Relaxed point defects in Ba2ErBiO6 (C2/m)

Each is one defect in a periodic cell, named by the atoms that it adds and removes. Nearby atoms may have rearranged, and its site needn't be the most stable one. Unless it was free, the lattice is the bulk crystal's, which may come from another functional.

Ir in place of one Bi atom (Ba12Bi5Er6IrO36, charge -2), loosely relaxed in r2SCAN:
60
Lattice="10.4661 0 0.0008 5.2331 -9.0648 0.0004 -3.4364 0 -9.8983" pbc="T T T"
Er 12.26 -9.06 -9.877
Er 1.793 -3.026 -9.876
O 3.725 -9.019 -8.855
O 3.727 -3.069 -8.859
O 8.862 -6.043 -8.75
Ba 8.854 -8.917 -8.575
O 11.434 -7.526 -8.6
Ba 3.354 -6.038 -8.566
O 0.966 -4.555 -8.597
Ba 8.854 -3.17 -8.577
O 6.3 -7.597 -8.521
O 6.306 -4.481 -8.523
O 1.049 -1.477 -8.519
O 6.274 -1.536 -8.515
Bi 5.273 -9.063 -7.422
Ir 10.505 -6.042 -7.421
Bi 5.272 -3.022 -7.422
Ba 12.157 -8.913 -6.271
O 4.24 -7.606 -6.319
Ba 7.192 -6.039 -6.264
O 4.247 -4.485 -6.322
Ba 1.696 -3.171 -6.275
O -0.96 -1.485 -6.329
O 4.266 -1.54 -6.327
O 9.577 -7.53 -6.25
O 9.579 -4.556 -6.245
O 1.68 -6.042 -6.09
O 6.82 -9.014 -5.989
O 6.822 -3.063 -5.991
Er 8.753 -9.059 -4.966
Er 3.529 -6.041 -4.951
Er 8.752 -3.026 -4.965
O 5.503 -6.047 -3.956
Ba 10.499 -6.041 -3.888
O 10.692 -3.006 -3.909
O 5.459 -0.022 -3.909
Ba 5.244 -9.057 -3.709
Ba 5.241 -3.029 -3.717
O 13.234 -7.582 -3.578
O 2.772 -4.496 -3.58
O 8.043 -7.535 -3.535
O 8.033 -4.543 -3.532
O 2.798 -1.526 -3.542
O 8.037 -1.489 -3.542
Bi 6.994 -6.043 -2.476
Bi 1.756 -3.014 -2.472
Bi 6.99 -0.002 -2.473
O 11.208 -7.588 -1.364
O 5.947 -7.536 -1.409
O 5.939 -4.553 -1.41
O 11.215 -4.502 -1.369
O 0.712 -1.527 -1.405
O 5.954 -1.498 -1.407
Ba 8.742 -9.057 -1.237
Ba 8.749 -3.03 -1.234
Ba 3.47 -6.045 -1.054
O 8.474 -6.039 -0.985
O 3.292 -2.998 -1.039
O 8.525 -0.015 -1.039
Er 10.452 -6.04 0.002

Ir in place of one Bi atom (Ba12Bi5Er6IrO36, atomic moments summing to 1.8 μB), loosely relaxed in r2SCAN:
60
Lattice="10.4661 0 0.0008 5.2331 -9.0648 0.0004 -3.4364 0 -9.8983" pbc="T T T"
Er 12.255 -9.053 -9.881
Er 7.033 -6.04 -9.888
Er 1.787 -3.032 -9.883
O 3.705 -9.033 -8.829
O 3.703 -3.059 -8.832
O 9.004 -6.036 -8.665
Ba 8.811 -9.024 -8.616
Ba 3.452 -6.041 -8.641
Ba 8.813 -3.062 -8.625
O 6.302 -7.576 -8.524
O 11.413 -7.488 -8.544
O 0.934 -4.602 -8.545
O 6.306 -4.501 -8.523
O 1.035 -1.479 -8.528
O 6.259 -1.537 -8.527
Bi 5.277 -9.049 -7.421
Ir 10.505 -6.043 -7.422
Bi 5.269 -3.036 -7.422
O 4.239 -7.584 -6.321
O 9.609 -7.481 -6.299
O 9.597 -4.595 -6.301
O 4.244 -4.507 -6.319
O -0.947 -1.483 -6.319
O 4.279 -1.541 -6.315
Ba 12.199 -9.018 -6.221
O 1.54 -6.047 -6.179
Ba 7.091 -6.043 -6.197
Ba 1.734 -3.061 -6.228
O 6.844 -9.025 -6.013
O 6.842 -3.05 -6.016
Er 8.758 -9.052 -4.961
Er 3.512 -6.044 -4.957
Er 8.758 -3.032 -4.961
O 5.43 -6.046 -3.906
O 10.663 -3.028 -3.878
O 5.428 -0.001 -3.878
Ba 10.488 -6.045 -3.771
Ba 5.244 -3.02 -3.699
Ba 0.008 -0.001 -3.703
O 13.192 -7.573 -3.609
O 8.009 -7.521 -3.57
O 8.004 -4.56 -3.572
O 2.729 -4.505 -3.615
O 2.766 -1.527 -3.581
O 8.006 -1.487 -3.584
Bi 6.991 -6.041 -2.474
Bi 1.759 -3.017 -2.471
Bi 6.99 -0.004 -2.475
O 5.979 -7.524 -1.374
O 5.973 -4.564 -1.374
O 0.744 -1.531 -1.365
O 5.986 -1.493 -1.364
O 11.255 -7.579 -1.331
O 11.257 -4.511 -1.336
Ba 3.494 -6.037 -1.176
Ba 8.741 -3.02 -1.248
Ba 3.511 -0.001 -1.246
O 13.786 -9.056 -1.068
O 3.322 -3.019 -1.069
O 8.55 -6.039 -1.038

Ir in place of one Bi atom (Ba12Bi5Er6IrO36, charge +2, atomic moments summing to 1.8 μB), loosely relaxed in r2SCAN:
60
Lattice="10.4661 0 0.0008 5.2331 -9.0648 0.0004 -3.4364 0 -9.8983" pbc="T T T"
Er 7.017 -6.042 -9.892
O 3.674 -9.033 -8.8
O 3.676 -3.059 -8.799
Ba 3.568 -6.041 -8.67
O 9.026 -6.046 -8.651
Ba 8.755 -2.985 -8.671
Ba 3.518 -0.036 -8.668
O 6.282 -7.582 -8.532
O 11.37 -7.396 -8.489
O 0.902 -4.687 -8.491
O 6.289 -4.498 -8.533
O 1.012 -1.515 -8.532
O 6.238 -1.501 -8.532
Ir 10.506 -6.042 -7.421
Bi 5.274 -3.017 -7.422
Bi 0.04 -0.002 -7.423
O 9.643 -7.398 -6.353
O 9.641 -4.688 -6.355
O 4.256 -7.587 -6.312
O 4.264 -4.501 -6.312
O -0.925 -1.519 -6.314
O 4.301 -1.505 -6.313
O 1.52 -6.039 -6.193
Ba 6.978 -6.044 -6.176
Ba 1.793 -2.983 -6.176
Ba 7.022 -0.034 -6.172
O 6.87 -9.024 -6.044
O 6.871 -3.052 -6.044
Er 3.53 -6.042 -4.952
Er 8.748 -3.013 -4.927
Er 3.514 -0.005 -4.93
O 10.65 -9.036 -3.868
O 5.404 -6.047 -3.87
O 10.653 -3.056 -3.87
Ba 5.248 -9.055 -3.708
Ba 10.499 -6.043 -3.672
Ba 5.248 -3.027 -3.709
O 13.172 -7.561 -3.619
O 7.993 -7.511 -3.603
O 7.986 -4.57 -3.604
O 2.714 -4.516 -3.621
O 2.752 -1.539 -3.599
O 7.993 -1.476 -3.598
Bi 12.224 -9.059 -2.473
Bi 6.992 -6.042 -2.472
Bi 1.758 -3.025 -2.473
O 11.269 -7.568 -1.324
O 5.997 -7.514 -1.343
Ba 3.484 -6.041 -1.275
O 5.989 -4.573 -1.343
O 11.276 -4.522 -1.326
O 0.756 -1.544 -1.348
O 5.997 -1.481 -1.348
Ba 8.733 -9.055 -1.236
Ba 8.734 -3.029 -1.238
O 13.795 -9.028 -1.075
O 8.58 -6.038 -1.076
O 3.332 -3.048 -1.078
Er 5.235 -3.015 -0.017
Er 0.002 -0.006 -0.02

Ir in place of one Bi atom (Ba12Bi5Er6IrO36, charge +4), relaxed in r2SCAN:
60
Lattice="10.4661 0 0.0008 5.2331 -9.0648 0.0004 -3.4364 0 -9.8983" pbc="T T T"
O 3.647 -9.025 -8.772
O 3.647 -3.043 -8.773
Ba 3.619 -6.031 -8.694
Ba 8.721 -2.921 -8.705
Ba 3.489 -0.08 -8.708
O 6.251 -7.57 -8.556
O 9.032 -6.026 -8.609
O 6.251 -4.491 -8.56
O 0.978 -1.518 -8.552
O 11.338 -7.363 -8.472
O 0.882 -4.703 -8.462
O 6.211 -1.48 -8.549
Bi 5.268 -9.063 -7.428
Ir 10.501 -6.033 -7.426
Bi 5.267 -3.002 -7.427
O 9.656 -7.366 -6.391
O 9.664 -4.706 -6.379
O 4.285 -7.575 -6.295
O 4.285 -4.495 -6.3
O -0.908 -1.522 -6.306
O 4.323 -1.485 -6.302
O 1.504 -6.046 -6.243
Ba 6.913 -6.033 -6.159
Ba 7.046 -0.076 -6.153
O 6.89 -9.024 -6.083
O 6.889 -3.042 -6.082
Ba 1.812 -2.92 -6.149
Er 3.524 -6.033 -4.956
Er 8.737 -2.996 -4.916
Er 3.505 -0.002 -4.92
O 10.624 -9.006 -3.848
O 5.358 -6.032 -3.827
O 10.623 -3.057 -3.844
Ba 5.246 -9.047 -3.715
O 2.675 -4.511 -3.651
Ba 5.245 -3.014 -3.713
O 7.954 -7.497 -3.639
O 13.142 -7.547 -3.643
Ba 10.485 -6.029 -3.607
O 7.948 -4.562 -3.635
O 2.723 -1.542 -3.628
O 7.959 -1.451 -3.633
Bi 12.219 -9.04 -2.478
Bi 6.986 -6.032 -2.479
Bi 1.752 -3.022 -2.478
Ba 3.486 -6.033 -1.352
O 11.294 -7.551 -1.309
O 6.026 -7.503 -1.32
O 6.018 -4.569 -1.317
O 11.299 -4.516 -1.311
O 0.781 -1.547 -1.322
O 6.017 -1.456 -1.328
Ba 8.728 -9.046 -1.242
Ba 8.726 -3.014 -1.243
O 13.814 -9.005 -1.11
O 8.612 -6.029 -1.129
O 3.35 -3.06 -1.111
Er 10.445 -6.031 -0.003
Er 5.236 -2.995 -0.04
Er 0.001 -0.001 -0.037

Ir in place of one Bi atom (Ba12Bi5Er6IrO36, charge -4, atomic moments summing to 2 μB), loosely relaxed in r2SCAN:
60
Lattice="10.4661 0 0.0008 5.2331 -9.0648 0.0004 -3.4364 0 -9.8983" pbc="T T T"
Er 1.795 -9.044 -9.883
Er 1.79 -3.048 -9.882
O 3.775 -9.036 -8.919
O 3.773 -3.048 -8.916
O 8.897 -6.04 -8.8
Ba 8.83 -8.908 -8.605
O 11.491 -7.508 -8.552
Ba 3.368 -6.046 -8.588
Ba 8.831 -3.179 -8.604
O 6.33 -7.592 -8.481
O 1.034 -4.579 -8.544
O 6.331 -4.487 -8.489
O 1.12 -1.49 -8.479
O 6.354 -1.53 -8.473
Ir 10.507 -6.044 -7.437
Bi 5.275 -3.01 -7.435
Bi 0.041 -0.012 -7.436
O 4.214 -7.6 -6.382
O 4.219 -4.492 -6.388
O -1.038 -1.494 -6.4
O 4.2 -1.53 -6.393
Ba 12.183 -8.909 -6.267
O 9.516 -7.506 -6.328
Ba 7.183 -6.042 -6.282
O 9.522 -4.579 -6.322
Ba 1.72 -3.178 -6.266
O 1.652 -6.047 -6.073
O 6.774 -9.04 -5.954
O 6.775 -3.051 -5.953
Er 8.756 -9.039 -4.991
Er 3.551 -6.042 -4.967
Er 8.757 -3.045 -4.989
O 10.711 -9.039 -4.077
O 10.716 -3.071 -4.081
O 5.573 -6.047 -4.038
Ba 10.535 -6.038 -3.861
Ba 5.217 -3.004 -3.698
Ba -0.012 -0.016 -3.699
O 13.368 -7.536 -3.576
O 2.897 -4.542 -3.585
O 8.079 -7.514 -3.531
O 8.074 -4.568 -3.528
O 8.17 -1.558 -3.538
O 2.921 -1.458 -3.537
Bi 6.993 -6.043 -2.487
Bi 1.758 -3.011 -2.486
Bi 6.995 -0.01 -2.488
O 5.909 -7.518 -1.445
O 11.087 -7.546 -1.386
O 5.904 -4.574 -1.443
O 11.085 -4.549 -1.395
O 5.836 -1.565 -1.437
O 0.58 -1.463 -1.441
Ba 8.763 -3.004 -1.274
Ba 3.536 -0.019 -1.277
Ba 3.449 -6.047 -1.113
O 13.738 -9.023 -0.894
O 8.411 -6.042 -0.936
O 3.272 -3.043 -0.895
Er 10.434 -6.042 -0.006

Ir in place of one Bi atom (Ba12Bi5Er6IrO36, charge -3, atomic moments summing to 1 μB), loosely relaxed in r2SCAN:
60
Lattice="10.4661 0 0.0008 5.2331 -9.0648 0.0004 -3.4364 0 -9.8983" pbc="T T T"
Er 1.802 -9.048 -9.869
Er 6.996 -6.016 -9.89
Er 1.777 -3.054 -9.88
O 3.758 -9.015 -8.883
O 3.75 -3.056 -8.902
O 8.89 -6.038 -8.762
Ba 8.813 -8.927 -8.611
O 11.482 -7.491 -8.552
Ba 3.381 -6.037 -8.585
Ba 8.831 -3.157 -8.586
O 6.305 -7.573 -8.496
O 0.987 -4.589 -8.541
O 6.323 -4.461 -8.487
O 1.057 -1.499 -8.503
O 6.354 -1.528 -8.46
Ir 10.501 -6.052 -7.424
Bi 5.27 -2.995 -7.425
Bi 0.032 0 -7.425
O 4.229 -4.471 -6.367
O -0.968 -1.524 -6.363
O 4.178 -1.536 -6.387
O 4.218 -7.593 -6.334
O 9.521 -7.512 -6.305
Ba 7.158 -6.036 -6.255
O 9.566 -4.601 -6.3
Ba 1.714 -3.153 -6.266
Ba 12.179 -8.924 -6.245
O 1.644 -6.039 -6.081
O 6.777 -9.015 -5.967
O 6.792 -3.048 -5.951
Er 8.736 -9.047 -4.98
Er 3.537 -6.016 -4.961
Er 8.757 -3.054 -4.97
O 5.427 -0.049 -4.08
O 5.54 -6.011 -4.007
O 10.736 -3.069 -3.958
Ba 10.518 -6.073 -3.837
Ba 5.19 -9.05 -3.697
Ba 5.243 -2.986 -3.685
O 13.347 -7.466 -3.567
O 2.813 -4.465 -3.575
O 8.199 -1.57 -3.56
O 8.058 -7.529 -3.52
O 8.061 -4.57 -3.526
O 2.795 -1.513 -3.532
Bi 6.987 -6.041 -2.478
Bi 1.752 -3.01 -2.476
Bi 6.989 -0.013 -2.476
O 5.933 -7.542 -1.436
O 11.084 -7.492 -1.361
O 5.894 -4.59 -1.417
O 11.171 -4.481 -1.387
O 5.802 -1.59 -1.401
O 0.698 -1.522 -1.417
Ba 8.785 -9.056 -1.254
Ba 8.733 -2.983 -1.274
Ba 3.449 -6.08 -1.11
O 3.238 -3.053 -0.996
O 8.431 -6 -0.945
O 8.546 -0.024 -0.869

Ir in place of one Bi atom (Ba12Bi5Er6IrO36, charge -1, atomic moments summing to 0.9 μB), loosely relaxed in r2SCAN:
60
Lattice="10.4661 0 0.0008 5.2331 -9.0648 0.0004 -3.4364 0 -9.8983" pbc="T T T"
Er 12.256 -9.052 -9.879
Er 7.026 -6.042 -9.886
Er 1.791 -3.032 -9.88
O 3.71 -9.022 -8.841
O 3.713 -3.068 -8.843
O 8.927 -6.041 -8.7
Ba 8.836 -8.951 -8.597
O 11.414 -7.484 -8.576
Ba 3.414 -6.039 -8.604
O 0.95 -4.591 -8.581
Ba 8.839 -3.132 -8.602
O 6.303 -7.59 -8.519
O 6.313 -4.488 -8.521
O 1.043 -1.484 -8.52
O 6.268 -1.527 -8.517
Bi 5.272 -9.058 -7.422
Ir 10.506 -6.042 -7.422
Bi 5.273 -3.027 -7.422
O 4.232 -7.597 -6.323
O 9.596 -7.493 -6.264
O 9.598 -4.6 -6.267
O 4.243 -4.494 -6.324
Ba 1.711 -3.134 -6.25
O -0.955 -1.493 -6.328
O 4.271 -1.535 -6.324
Ba 12.172 -8.952 -6.241
Ba 7.132 -6.046 -6.239
O 1.618 -6.042 -6.143
O 6.833 -9.017 -6.002
O 6.836 -3.064 -6.004
Er 8.755 -9.052 -4.964
Er 3.52 -6.043 -4.959
Er 8.755 -3.032 -4.964
O 5.47 -6.047 -3.937
O 10.676 -3.021 -3.894
O 5.443 -0.009 -3.891
Ba 10.505 -6.045 -3.826
Ba 5.242 -9.056 -3.71
Ba 5.245 -3.026 -3.712
O 13.212 -7.576 -3.594
O 8.032 -7.524 -3.553
O 8.024 -4.556 -3.555
O 2.752 -4.502 -3.599
O 2.785 -1.526 -3.557
O 8.028 -1.488 -3.559
Bi 6.992 -6.042 -2.473
Bi 1.757 -3.016 -2.473
Bi 6.992 -0.003 -2.473
O 5.959 -7.527 -1.39
O 5.95 -4.561 -1.392
O 11.236 -4.507 -1.351
O 0.721 -1.53 -1.388
O 5.964 -1.494 -1.39
O 11.231 -7.582 -1.347
Ba 8.74 -9.056 -1.234
Ba 8.738 -3.025 -1.236
O 13.773 -9.063 -1.052
Ba 3.476 -6.041 -1.119
O 3.307 -3.01 -1.056
O 8.512 -6.037 -1.008

Ir in place of one Bi atom (Ba12Bi5Er6IrO36, charge +1, atomic moments summing to 2.7 μB), loosely relaxed in r2SCAN:
60
Lattice="10.4661 0 0.0008 5.2331 -9.0648 0.0004 -3.4364 0 -9.8983" pbc="T T T"
Er 7.019 -6.042 -9.888
O 3.687 -9.032 -8.814
O 3.688 -3.061 -8.814
Ba 8.773 -9.055 -8.651
O 8.989 -6.044 -8.654
Ba 8.773 -3.029 -8.651
Ba 3.515 -6.043 -8.644
O 6.29 -7.587 -8.527
O 11.381 -7.426 -8.502
O 0.914 -4.656 -8.502
O 6.297 -4.492 -8.528
O 1.023 -1.508 -8.525
O 6.247 -1.506 -8.524
Ir 10.506 -6.042 -7.422
Bi 5.273 -3.02 -7.422
Bi 0.04 0.001 -7.423
O 4.249 -7.592 -6.316
O 9.632 -7.428 -6.342
O 9.63 -4.658 -6.341
O 4.256 -4.497 -6.318
O -0.934 -1.513 -6.321
O 4.29 -1.512 -6.32
Ba 12.238 -9.055 -6.191
O 1.557 -6.04 -6.19
Ba 7.031 -6.042 -6.202
Ba 1.773 -3.029 -6.193
O 6.858 -9.023 -6.03
O 6.859 -3.052 -6.03
Er 3.527 -6.042 -4.956
Er 8.752 -9.061 -4.945
Er 8.751 -3.022 -4.943
O 10.661 -9.054 -3.879
O 5.427 -6.047 -3.897
O 10.661 -3.039 -3.879
Ba 5.246 -9.054 -3.708
Ba 10.508 -6.042 -3.716
Ba 5.246 -3.029 -3.71
O 13.187 -7.569 -3.614
O 8.011 -7.512 -3.589
O 8.002 -4.568 -3.589
O 2.728 -4.509 -3.616
O 2.765 -1.53 -3.583
O 8.005 -1.483 -3.584
Bi 12.225 -9.06 -2.473
Bi 6.991 -6.043 -2.473
Bi 1.758 -3.023 -2.473
O 5.98 -7.517 -1.357
O 5.972 -4.572 -1.358
O 0.744 -1.536 -1.361
O 5.985 -1.489 -1.364
O 11.255 -7.575 -1.33
O 11.262 -4.514 -1.331
Ba 8.735 -9.054 -1.235
Ba 3.475 -6.044 -1.23
Ba 8.736 -3.029 -1.236
O 13.787 -9.045 -1.066
O 3.322 -3.031 -1.067
O 8.556 -6.037 -1.05
Er 5.231 -9.061 -0.002
Er 5.231 -3.024 -0.002

Ir in place of one Bi atom (Ba12Bi5Er6IrO36, charge +3, atomic moments summing to 0.9 μB), relaxed in r2SCAN:
60
Lattice="10.4661 0 0.0008 5.2331 -9.0648 0.0004 -3.4364 0 -9.8983" pbc="T T T"
Er 7.013 -6.041 -9.895
O 3.667 -9.04 -8.788
O 3.667 -3.056 -8.79
Ba 3.606 -6.042 -8.678
Ba 8.74 -2.957 -8.686
Ba 3.506 -0.065 -8.687
O 9.042 -6.044 -8.634
O 6.273 -7.581 -8.54
O 11.354 -7.392 -8.467
O 0.884 -4.695 -8.47
O 6.279 -4.497 -8.54
O 1.004 -1.522 -8.533
O 6.228 -1.493 -8.534
Ir 10.506 -6.042 -7.421
Bi 5.272 -3.016 -7.422
Bi 0.041 -0.004 -7.423
O 9.663 -7.389 -6.374
O 9.658 -4.692 -6.376
O 4.265 -7.587 -6.305
O 4.272 -4.503 -6.304
O -0.916 -1.526 -6.311
O 4.309 -1.497 -6.311
O 1.504 -6.04 -6.21
Ba 6.941 -6.043 -6.168
Ba 1.807 -2.954 -6.158
Ba 7.038 -0.063 -6.158
O 6.879 -9.028 -6.054
O 6.879 -3.045 -6.055
Er 3.533 -6.043 -4.95
Er 8.744 -3.006 -4.918
Er 3.511 -0.012 -4.92
O 10.643 -9.029 -3.86
O 5.386 -6.048 -3.85
O 10.645 -3.064 -3.86
Ba 5.247 -9.057 -3.708
Ba 5.249 -3.026 -3.712
O 13.16 -7.56 -3.629
O 7.982 -7.509 -3.615
Ba 10.499 -6.04 -3.628
O 7.973 -4.572 -3.616
O 2.704 -4.518 -3.629
O 2.742 -1.547 -3.608
O 7.984 -1.468 -3.607
Bi 12.225 -9.053 -2.474
Bi 6.991 -6.042 -2.473
Bi 1.758 -3.03 -2.472
O 11.279 -7.566 -1.316
O 6.009 -7.512 -1.33
Ba 3.484 -6.045 -1.319
O 6 -4.576 -1.33
O 11.288 -4.524 -1.316
O 0.765 -1.551 -1.339
O 6.007 -1.472 -1.338
Ba 8.733 -9.057 -1.234
Ba 8.735 -3.026 -1.238
O 13.804 -9.019 -1.085
O 8.596 -6.037 -1.096
O 3.339 -3.055 -1.086
Er 5.238 -3.007 -0.027
Er 0.005 -0.012 -0.028
